Relaxed crystal structures

AgGaTeSe (Cc), relaxed in r2SCAN+rVV10:
{"group": "Cc", "cell": {"a": 8.707, "b": 8.707, "c": 7.111, "beta": 126.14}, "sites": [["Ag", "4a", 0, 0.1357, 0], ["Ga", "4a", 0.0229, 0.3845, 0.4991], ["Te", "4a", 0.1518, 0.1348, 0.7503], ["Se", "4a", 0.1269, 0.3902, 0.2487]]}

AgAlSeS (Cc), relaxed in r2SCAN+rVV10:
{"group": "Cc", "cell": {"a": 8.252, "b": 8.276, "c": 6.65, "beta": 127.5}, "sites": [["Ag", "4a", 0, 0.1456, 0], ["Al", "4a", 0.014, 0.3792, 0.5017], ["Se", "4a", 0.1508, 0.1374, 0.7445], ["S", "4a", 0.1179, 0.4025, 0.2575]]}

AuGaTeS (Cc), relaxed in r2SCAN+rVV10:
{"group": "Cc", "cell": {"a": 9.077, "b": 9.053, "c": 6.629, "beta": 132.44}, "sites": [["Au", "4a", 0, 0.2436, 0], ["Ga", "4a", -0.1225, 0.3818, 0.4399], ["Te", "4a", -0.0077, 0.1116, 0.6446], ["S", "4a", 0.019, 0.4279, 0.2604]]}

AuGaTeSe (Cc), relaxed in r2SCAN+rVV10:
{"group": "Cc", "cell": {"a": 9.333, "b": 9.045, "c": 6.889, "beta": 133.13}, "sites": [["Au", "4a", 0, 0.2345, 0], ["Ga", "4a", -0.1267, 0.3761, 0.4442], ["Te", "4a", -0.0044, 0.1086, 0.656], ["Se", "4a", 0.0289, 0.4243, 0.2768]]}
